Relaxed structures: Pmc21 AlGaN2(100) [wurtzite (11-20)] on I-4 ZnGa2S4(100)

2 cells of AlGaN2(100) on 1 of ZnGa2S4(100), with [010] along [010]; the film is strained by +1.6% and −2.9% in the plane and +0.8% along its normal. The learned potential PET-MAD placed the film on the substrate, for up to three pairs of terminations. DFT then relaxed up to 6 Å on each side of the interface, with the rest of the substrate held and the rest of the film rigid, and the same atoms of each slab alone.

The interface (24 Al, 38 Ga, 48 N, 28 S and 7 Zn atoms), relaxed in r2SCAN+rVV10:
145
Lattice="5.2788 0 0 0 10.3367 0 0 0 51.2" pbc="T T F"
S 1.373 1.212 6.612
S 3.924 3.956 6.725
Ga 2.604 2.518 7.853
Zn 0.304 0.399 8.336
Ga 4.95 4.748 8.448
S 3.95 6.545 9.365
S 1.383 8.983 9.409
S 3.9 1.396 9.472
S 1.371 3.785 9.457
Zn 2.616 5.214 10.791
Ga 0.016 7.769 10.765
Ga 2.666 10.332 10.756
S 1.312 1.339 12.029
S 4.01 3.832 12.068
S 3.907 8.981 12.102
S 1.33 6.544 12.164
Zn 0 0 13.407
Ga 2.639 2.584 13.407
Ga 0 5.168 13.407
S 1.26 3.813 14.744
S 3.942 6.524 14.667
S 1.38 8.981 14.71
S 3.976 1.356 14.787
Ga 2.639 0 16.047
Zn 2.639 5.168 16.047
Ga 0 7.753 16.047
S 1.302 1.356 17.306
S 4.019 3.813 17.349
S 1.337 6.524 17.427
S 3.899 8.981 17.384
Zn 0 0 18.686
Ga 2.639 2.584 18.686
Ga 0 5.168 18.686
S 3.937 6.519 19.945
S 1.28 3.835 20.032
S 1.383 8.983 19.981
S 3.963 1.342 20.073
Ga 5.271 7.761 21.301
Ga 2.624 10.319 21.348
Zn 2.675 5.184 21.366
S 1.329 1.409 22.587
S 4.038 3.753 22.648
S 1.321 6.577 22.729
S 3.919 8.965 22.674
Zn 5.076 0.316 23.833
Ga 0.274 4.881 23.81
Ga 2.686 2.49 24.165
S 1.863 4.287 25.222
S 3.522 0.831 25.336
N 4.356 3.735 27.142
N 0.858 1.161 27.176
Al 4.48 1.921 27.249
N 0.809 6.322 27.181
N 4.401 8.91 27.18
Al 0.704 4.511 27.314
Al 4.524 7.144 27.423
Al 0.702 9.737 27.43
Ga 1.732 1.869 28.716
Ga 3.491 4.427 28.704
Ga 1.714 7.022 28.726
Ga 3.498 9.636 28.733
N 3.559 1.256 28.759
N 1.663 3.834 28.766
N 3.525 6.407 28.783
N 1.691 8.992 28.792
N 0.846 1.182 30.344
Al 4.38 1.867 30.347
N 4.377 3.768 30.337
N 0.831 6.352 30.349
N 4.387 8.934 30.347
Al 0.843 4.449 30.355
Al 4.366 7.03 30.374
Al 0.852 9.621 30.38
N 3.548 1.255 31.929
Ga 1.717 1.875 31.925
N 1.674 3.841 31.933
Ga 3.506 4.448 31.925
N 3.539 6.418 31.939
Ga 1.713 7.04 31.928
N 1.683 9.006 31.943
Ga 3.51 9.627 31.931
N 0.835 1.189 33.513
Al 4.367 1.86 33.513
N 4.392 3.759 33.514
Al 0.85 4.455 33.514
N 0.835 6.358 33.513
Al 4.367 7.028 33.513
N 4.392 8.927 33.514
Al 0.85 9.623 33.514
N 3.539 1.246 35.096
Ga 1.712 1.875 35.096
N 1.672 3.845 35.096
Ga 3.503 4.447 35.097
N 3.539 6.414 35.096
Ga 1.712 7.043 35.096
N 1.672 9.013 35.096
Ga 3.503 9.615 35.097
N 0.835 1.189 36.678
Al 4.367 1.86 36.678
N 4.392 3.759 36.679
Al 0.85 4.455 36.679
N 0.835 6.358 36.678
Al 4.367 7.028 36.678
N 4.392 8.927 36.679
Al 0.85 9.623 36.679
N 3.539 1.246 38.261
Ga 1.712 1.875 38.261
N 1.672 3.845 38.262
Ga 3.503 4.447 38.262
N 3.539 6.414 38.261
Ga 1.712 7.043 38.261
N 1.672 9.013 38.262
Ga 3.503 9.615 38.262
N 0.828 1.183 39.839
Al 4.368 1.865 39.837
N 4.385 3.763 39.842
Al 0.845 4.453 39.839
N 0.828 6.352 39.839
Al 4.368 7.033 39.837
N 4.385 8.932 39.842
Al 0.845 9.621 39.839
N 3.551 1.258 41.424
Ga 1.718 1.873 41.401
N 1.66 3.843 41.425
Ga 3.493 4.456 41.401
N 3.551 6.426 41.424
Ga 1.718 7.041 41.401
N 1.66 9.011 41.425
Ga 3.493 9.625 41.401
N 0.833 1.176 43.009
Al 4.388 1.863 43.032
N 4.379 3.759 43.01
Al 0.825 4.448 43.033
N 0.833 6.344 43.009
Al 4.388 7.032 43.032
N 4.379 8.927 43.01
Al 0.825 9.616 43.033
Ga 1.878 2 44.384
Ga 3.333 4.583 44.384
Ga 1.878 7.168 44.384
Ga 3.333 9.752 44.384
N 3.546 1.226 44.56
N 1.663 3.811 44.561
N 3.546 6.394 44.56
N 1.663 8.979 44.561

The strained slab of Pmc21 AlGaN2(100) [wurtzite (11-20)] alone (24 Al, 24 Ga and 48 N atoms), relaxed in r2SCAN+rVV10:
96
Lattice="5.2788 0 0 0 10.3367 0 0 0 30.72" pbc="T T F"
N 0.852 1.162 6.658
N 4.39 3.746 6.658
N 0.852 6.33 6.658
N 4.39 8.914 6.658
Al 4.55 1.98 6.87
Al 0.693 4.565 6.87
Al 4.55 7.149 6.87
Al 0.692 9.733 6.87
Ga 1.739 1.868 8.205
Ga 3.504 4.452 8.206
Ga 1.739 7.036 8.205
Ga 3.504 9.62 8.206
N 3.555 1.253 8.258
N 1.687 3.837 8.259
N 3.555 6.421 8.258
N 1.687 9.006 8.259
N 0.851 1.191 9.832
N 4.392 3.774 9.833
N 0.851 6.359 9.832
N 4.392 8.943 9.833
Al 4.385 1.873 9.854
Al 0.857 4.458 9.854
Al 4.385 7.041 9.854
Al 0.857 9.626 9.854
N 3.553 1.259 11.422
Ga 1.725 1.881 11.415
N 1.687 3.847 11.424
Ga 3.517 4.46 11.417
N 3.553 6.428 11.422
Ga 1.725 7.049 11.415
N 1.688 9.016 11.424
Ga 3.518 9.629 11.417
N 0.844 1.198 13
Al 4.376 1.868 13
N 4.402 3.767 13.001
Al 0.86 4.463 13.001
N 0.844 6.366 13
Al 4.376 7.036 13
N 4.402 8.936 13.001
Al 0.86 9.631 13.001
N 3.549 1.254 14.583
Ga 1.722 1.883 14.583
N 1.681 3.853 14.584
Ga 3.513 4.455 14.584
N 3.549 6.422 14.583
Ga 1.722 7.051 14.583
N 1.681 9.022 14.584
Ga 3.513 9.624 14.584
N 0.844 1.198 16.165
Al 4.376 1.868 16.166
N 4.402 3.767 16.166
Al 0.86 4.463 16.166
N 0.844 6.366 16.165
Al 4.376 7.036 16.166
N 4.402 8.936 16.166
Al 0.86 9.631 16.166
N 3.549 1.254 17.748
Ga 1.722 1.883 17.748
N 1.681 3.853 17.749
Ga 3.513 4.455 17.749
N 3.549 6.422 17.748
Ga 1.722 7.051 17.748
N 1.681 9.022 17.749
Ga 3.513 9.624 17.749
N 0.838 1.192 19.326
Al 4.378 1.873 19.324
N 4.395 3.772 19.329
Al 0.855 4.461 19.326
N 0.838 6.36 19.326
Al 4.378 7.041 19.324
N 4.395 8.94 19.329
Al 0.855 9.63 19.326
N 3.561 1.266 20.912
Ga 1.728 1.881 20.888
N 1.67 3.851 20.912
Ga 3.503 4.465 20.888
N 3.561 6.434 20.912
Ga 1.728 7.049 20.888
N 1.67 9.02 20.912
Ga 3.503 9.633 20.888
N 0.842 1.184 22.496
Al 4.397 1.872 22.52
N 4.388 3.767 22.497
Al 0.835 4.456 22.52
N 0.842 6.353 22.496
Al 4.397 7.04 22.52
N 4.388 8.936 22.497
Al 0.835 9.624 22.52
Ga 1.888 2.008 23.871
Ga 3.342 4.591 23.872
Ga 1.888 7.177 23.871
Ga 3.342 9.76 23.872
N 3.556 1.234 24.047
N 1.673 3.819 24.048
N 3.556 6.402 24.047
N 1.673 8.988 24.048

The interface (24 Al, 38 Ga, 48 N, 28 S and 7 Zn atoms), relaxed in r2SCAN+rVV10:
145
Lattice="5.2788 0 0 0 10.3367 0 0 0 51.2" pbc="T T F"
S 1.373 1.212 6.563
S 3.924 3.956 6.675
Ga 2.604 2.518 7.803
Zn 0.304 0.399 8.286
Ga 4.95 4.748 8.398
S 3.95 6.545 9.316
S 3.9 1.396 9.422
S 1.371 3.785 9.408
S 1.383 8.983 9.359
Zn 2.616 5.214 10.742
Ga 0.016 7.769 10.715
Ga 2.666 10.332 10.706
S 1.312 1.339 11.98
S 4.01 3.832 12.019
S 1.33 6.544 12.115
S 3.907 8.981 12.052
Zn 0 0 13.358
Ga 2.639 2.584 13.358
Ga 0 5.168 13.358
S 3.942 6.524 14.618
S 3.976 1.356 14.738
S 1.26 3.813 14.695
S 1.38 8.981 14.66
Ga 2.639 0 15.997
Zn 2.639 5.168 15.997
Ga 0 7.753 15.997
S 1.302 1.356 17.257
S 4.019 3.813 17.3
S 3.899 8.981 17.334
S 1.337 6.524 17.377
Zn 0 0 18.637
Ga 2.639 2.584 18.637
Ga 0 5.168 18.637
S 3.938 6.53 19.883
S 1.386 8.988 19.928
S 3.965 1.343 20.021
S 1.28 3.836 19.982
Ga 5.271 7.769 21.246
Zn 2.676 5.197 21.298
Ga 2.623 10.326 21.297
S 1.337 1.415 22.539
S 4.022 3.756 22.575
S 3.92 8.973 22.621
S 1.326 6.585 22.666
Ga 0.293 4.859 23.698
Zn 5.066 0.335 23.768
Ga 2.69 2.502 24.125
S 1.814 4.278 25.171
S 3.553 0.863 25.305
N 4.295 3.829 27.221
N 0.892 6.417 27.249
N 0.935 1.257 27.252
Ga 4.473 1.97 27.28
N 4.348 9.003 27.253
Ga 0.723 4.557 27.368
Ga 4.513 7.183 27.446
Ga 0.745 9.781 27.446
N 3.498 1.204 28.79
Al 1.764 1.889 28.777
N 1.745 3.783 28.801
Al 3.479 4.454 28.763
N 3.468 6.357 28.807
Al 1.745 7.047 28.774
N 1.775 8.943 28.812
Al 3.494 9.654 28.784
N 0.932 1.282 30.39
Ga 4.377 1.902 30.379
N 4.314 3.87 30.382
Ga 0.868 4.483 30.394
N 0.919 6.454 30.391
Ga 4.366 7.067 30.406
N 4.325 9.037 30.39
Ga 0.878 9.656 30.41
N 3.491 1.213 31.967
Al 1.748 1.892 31.968
N 1.758 3.791 31.97
Al 3.5 4.475 31.964
N 3.483 6.376 31.974
Al 1.742 7.058 31.969
N 1.767 8.957 31.974
Al 3.505 9.653 31.968
N 0.917 1.277 33.55
Ga 4.369 1.907 33.55
N 0.917 6.446 33.55
Ga 4.369 7.075 33.55
N 4.328 3.877 33.55
Ga 0.881 4.479 33.551
N 4.328 9.045 33.55
Ga 0.881 9.647 33.551
N 3.491 1.221 35.132
Al 1.744 1.892 35.133
N 1.77 3.791 35.133
Al 3.507 4.487 35.133
N 3.491 6.389 35.132
Al 1.744 7.06 35.133
N 1.77 8.959 35.133
Al 3.507 9.655 35.133
N 0.917 1.277 36.715
Ga 4.369 1.907 36.715
N 4.328 3.877 36.716
Ga 0.881 4.479 36.716
N 0.917 6.446 36.715
Ga 4.369 7.075 36.715
N 4.328 9.045 36.716
Ga 0.881 9.647 36.716
N 3.491 1.221 38.298
Al 1.744 1.892 38.298
N 1.77 3.791 38.299
Al 3.507 4.487 38.298
N 3.491 6.389 38.298
Al 1.744 7.06 38.298
N 1.77 8.959 38.299
Al 3.507 9.655 38.298
N 0.921 1.28 39.875
Ga 4.373 1.903 39.88
N 4.333 3.869 39.874
Ga 0.882 4.482 39.878
N 0.921 6.449 39.875
Ga 4.373 7.071 39.88
N 4.333 9.038 39.874
Ga 0.882 9.65 39.878
Al 1.752 1.9 41.438
Al 3.504 4.485 41.438
Al 1.752 7.068 41.438
Al 3.504 9.653 41.438
N 3.496 1.218 41.463
N 1.759 3.801 41.463
N 3.496 6.386 41.463
N 1.759 8.97 41.463
N 0.916 1.275 43.034
N 4.337 3.86 43.036
N 0.916 6.443 43.034
N 4.337 9.028 43.036
Ga 4.383 1.893 43.088
Ga 0.871 4.476 43.086
Ga 4.383 7.061 43.088
Ga 0.871 9.645 43.086
Al 1.915 2.001 44.412
Al 3.339 4.586 44.414
Al 1.915 7.17 44.412
Al 3.339 9.755 44.414
N 3.493 1.182 44.629
N 1.761 3.765 44.627
N 3.493 6.351 44.629
N 1.761 8.934 44.627

The strained slab of Pmc21 AlGaN2(100) [wurtzite (11-20)] alone (24 Al, 24 Ga and 48 N atoms), relaxed in r2SCAN+rVV10:
96
Lattice="5.2788 0 0 0 10.3367 0 0 0 30.72" pbc="T T F"
N 0.926 1.257 6.669
N 4.339 3.841 6.669
N 0.927 6.425 6.669
N 4.339 9.009 6.669
Ga 4.534 2.026 6.832
Ga 0.731 4.61 6.832
Ga 4.534 7.194 6.832
Ga 0.731 9.778 6.832
N 3.494 1.205 8.22
Al 1.768 1.894 8.193
N 1.772 3.789 8.22
Al 3.497 4.479 8.193
N 3.494 6.373 8.22
Al 1.768 7.062 8.193
N 1.772 8.957 8.22
Al 3.497 9.647 8.193
N 0.936 1.293 9.809
Ga 4.383 1.911 9.82
N 4.329 3.878 9.81
Ga 0.882 4.494 9.821
N 0.936 6.462 9.81
Ga 4.383 7.079 9.82
N 4.329 9.047 9.81
Ga 0.882 9.662 9.821
N 3.494 1.218 11.392
Al 1.753 1.9 11.389
N 1.772 3.799 11.391
Al 3.511 4.488 11.387
N 3.494 6.387 11.392
Al 1.753 7.068 11.389
N 1.772 8.967 11.391
Al 3.511 9.657 11.387
N 0.926 1.286 12.97
Ga 4.377 1.915 12.97
N 4.337 3.885 12.971
Ga 0.889 4.487 12.971
N 0.926 6.454 12.97
Ga 4.377 7.083 12.97
N 4.337 9.054 12.971
Ga 0.889 9.656 12.971
N 3.5 1.229 14.552
Al 1.753 1.9 14.553
N 1.778 3.799 14.553
Al 3.515 4.495 14.553
N 3.5 6.398 14.552
Al 1.753 7.068 14.553
N 1.778 8.968 14.553
Al 3.515 9.663 14.553
N 0.926 1.286 16.135
Ga 4.377 1.915 16.135
N 4.337 3.885 16.136
Ga 0.889 4.487 16.136
N 0.926 6.454 16.135
Ga 4.377 7.083 16.135
N 4.337 9.054 16.136
Ga 0.889 9.656 16.136
N 3.5 1.229 17.718
Al 1.753 1.9 17.718
N 1.778 3.799 17.719
Al 3.515 4.495 17.719
N 3.5 6.398 17.718
Al 1.753 7.068 17.718
N 1.778 8.968 17.719
Al 3.515 9.663 17.719
N 0.929 1.289 19.295
Ga 4.381 1.911 19.3
N 4.342 3.878 19.294
Ga 0.891 4.491 19.298
N 0.929 6.457 19.295
Ga 4.381 7.079 19.3
N 4.342 9.046 19.294
Ga 0.891 9.659 19.298
N 3.504 1.227 20.884
Al 1.761 1.909 20.858
N 1.768 3.81 20.883
Al 3.512 4.493 20.858
N 3.504 6.395 20.884
Al 1.761 7.077 20.858
N 1.768 8.978 20.883
Al 3.512 9.662 20.858
N 0.925 1.283 22.454
Ga 4.391 1.901 22.509
N 4.345 3.869 22.456
Ga 0.879 4.485 22.506
N 0.925 6.452 22.454
Ga 4.391 7.07 22.509
N 4.345 9.037 22.456
Ga 0.879 9.653 22.506
Al 1.924 2.01 23.832
Al 3.347 4.595 23.834
Al 1.924 7.178 23.832
Al 3.347 9.763 23.834
N 3.502 1.191 24.049
N 1.77 3.774 24.047
N 3.502 6.359 24.049
N 1.77 8.942 24.047
